Relaxed structures from a DFT study of N at the Σ9 (221)[1-10] symmetric tilt grain boundary in fcc Ir

They can include metastable forms and reference structures, such as a clean host or a free molecule. Learned potentials proposed many of the starting structures, and made any amorphous part.

A slab (Ir152N), relaxed in r2SCAN with the first 24 atoms held:
153
Lattice="5.4376 8.1564 0 -5.4376 8.1564 0 0 0 36.75" pbc="T T F"
Ir -2.041 6.624 16.655
Ir 0.678 6.623 16.655
Ir 3.397 6.624 16.655
Ir 0.678 14.78 16.655
Ir -0.682 4.281 17.218
Ir 2.037 4.28 17.218
Ir -0.681 12.437 17.218
Ir 2.037 12.437 17.218
Ir 0.678 2.099 17.826
Ir -2.041 10.255 17.826
Ir 0.678 10.255 17.826
Ir 3.397 10.255 17.826
Ir -3.401 6.177 18.92
Ir -0.682 6.177 18.92
Ir 2.037 6.177 18.92
Ir -0.681 14.333 18.92
Ir -4.76 8.358 19.527
Ir -2.041 8.359 19.527
Ir 0.678 8.359 19.527
Ir 3.397 8.359 19.527
Ir -0.682 2.546 20.09
Ir -3.401 10.701 20.09
Ir -0.681 10.702 20.09
Ir 2.037 10.702 20.09
N 2.037 6.13 6.367
Ir 0.689 1.96 6.508
Ir -2.047 10.117 6.509
Ir 0.674 10.114 6.498
Ir 3.405 10.114 6.498
Ir 2.038 7.965 6.977
Ir -3.4 7.927 7.085
Ir -0.726 7.957 7.082
Ir 4.802 7.956 7.083
Ir 0.625 5.659 7.627
Ir 3.449 5.657 7.625
Ir -2.043 5.706 7.699
Ir 0.68 13.862 7.7
Ir -0.684 3.442 8.21
Ir -0.675 11.599 8.211
Ir 2.038 11.587 8.218
Ir 2.038 3.394 8.257
Ir 0.676 1.143 8.979
Ir -2.035 9.298 8.979
Ir 0.685 9.289 8.963
Ir 3.392 9.289 8.962
Ir -3.399 7.005 9.6
Ir -0.664 7.008 9.593
Ir 2.039 7.02 9.638
Ir -0.695 15.165 9.594
Ir -2.036 4.746 10.202
Ir 0.69 4.748 10.188
Ir -2.049 12.906 10.185
Ir 0.678 12.903 10.204
Ir -0.683 2.492 10.861
Ir -3.399 10.636 10.868
Ir -0.679 10.648 10.861
Ir 2.038 10.649 10.862
Ir -4.759 8.37 11.48
Ir -2.043 8.37 11.481
Ir 0.674 8.38 11.477
Ir 3.4 8.379 11.477
Ir -3.399 6.123 12.145
Ir -0.68 6.123 12.145
Ir -0.68 14.28 12.145
Ir 2.039 6.119 12.15
Ir -2.038 3.883 12.764
Ir 0.678 3.88 12.758
Ir -2.037 12.036 12.759
Ir 0.678 12.04 12.764
Ir -0.684 1.594 13.401
Ir -3.399 9.746 13.402
Ir -0.677 9.749 13.4
Ir 2.039 9.752 13.403
Ir -4.761 7.478 14.071
Ir -2.04 7.479 14.071
Ir 0.678 7.478 14.071
Ir 3.396 7.478 14.072
Ir -3.401 5.226 14.697
Ir -0.681 5.226 14.698
Ir 2.037 5.223 14.691
Ir -0.683 13.383 14.697
Ir 0.68 2.957 15.316
Ir -2.041 11.114 15.316
Ir 0.679 11.112 15.317
Ir 3.397 11.112 15.317
Ir -3.401 8.845 15.962
Ir -0.681 8.847 15.96
Ir 2.037 8.847 15.962
Ir 4.756 8.847 15.96
Ir -2.041 4.768 20.785
Ir 0.678 4.768 20.785
Ir -2.041 12.925 20.785
Ir 0.678 12.925 20.785
Ir -3.4 7.034 21.428
Ir -0.681 7.034 21.427
Ir 2.038 7.034 21.428
Ir -0.681 15.19 21.427
Ir 0.677 1.146 22.049
Ir -2.041 9.303 22.049
Ir 0.677 9.303 22.05
Ir 3.396 9.303 22.05
Ir -0.682 3.399 22.675
Ir 2.037 3.399 22.675
Ir -0.682 11.556 22.675
Ir 2.037 11.556 22.675
Ir -2.04 5.674 23.345
Ir 0.679 5.674 23.345
Ir 3.397 5.674 23.345
Ir 0.679 13.831 23.345
Ir -3.399 7.961 23.982
Ir -0.68 7.961 23.982
Ir 2.039 7.961 23.982
Ir 4.758 7.961 23.982
Ir 0.679 2.045 24.6
Ir -2.04 10.202 24.6
Ir 0.678 10.202 24.6
Ir 3.397 10.202 24.6
Ir -0.682 4.298 25.269
Ir 2.037 4.298 25.269
Ir -0.682 12.454 25.269
Ir 2.037 12.454 25.269
Ir -2.04 6.568 25.885
Ir 0.679 6.568 25.885
Ir 3.398 6.568 25.885
Ir 0.679 14.725 25.885
Ir -3.397 8.82 26.547
Ir -0.678 8.82 26.548
Ir 2.041 8.82 26.548
Ir 4.76 8.82 26.547
Ir 0.68 2.928 27.142
Ir -2.039 11.085 27.142
Ir 0.68 11.085 27.142
Ir 3.399 11.085 27.142
Ir -3.398 5.223 27.783
Ir -0.679 5.223 27.782
Ir 2.04 5.223 27.782
Ir -0.679 13.379 27.782
Ir -4.759 7.516 28.536
Ir -2.04 7.516 28.536
Ir 0.678 7.516 28.536
Ir 3.397 7.516 28.536
Ir -0.683 1.629 29.046
Ir -3.401 9.786 29.046
Ir -0.682 9.786 29.046
Ir 2.036 9.786 29.046
Ir -2.041 3.846 29.661
Ir 0.678 3.846 29.661
Ir -2.041 12.003 29.661
Ir 0.678 12.003 29.661
Ir -3.399 6.022 30.243
Ir -0.68 6.022 30.243
Ir 2.039 6.022 30.243
Ir -0.68 14.178 30.243
